Relaxed point defects in Dy5Pd2Al (I4/mcm)

Each is one defect in a periodic cell, named by the atoms that it adds and removes. Nearby atoms may have rearranged, and its site needn't be the most stable one. Unless it was free, the lattice is the bulk crystal's, which may come from another functional.

One interstitial H atom (Al2Dy10HPd4, net moment 0.5 μB), relaxed in r2SCAN with the lattice free:
17
Lattice="-7.7578 0 0 0 -7.7578 0 3.8789 3.8789 6.6607" pbc="T T T"
Pd -2.84 -6.729 0.018
Pd -4.905 -1.036 0.018
Dy -5.119 -6.515 1.938
Dy -1.216 -5.105 1.872
Dy -6.529 -2.66 1.872
Dy -2.626 -1.25 1.938
Al -3.873 -3.883 3.33
H -3.873 -0.004 3.33
Al 0.006 -0.004 3.33
Dy 2.638 -1.25 4.721
Dy -2.626 1.243 4.721
Dy -1.216 -2.66 4.787
Dy 1.229 2.653 4.787
Pd -2.84 -1.036 6.641
Pd 2.853 1.029 6.641
Dy 0.006 -0.004 6.66
Dy -3.873 3.875 6.66
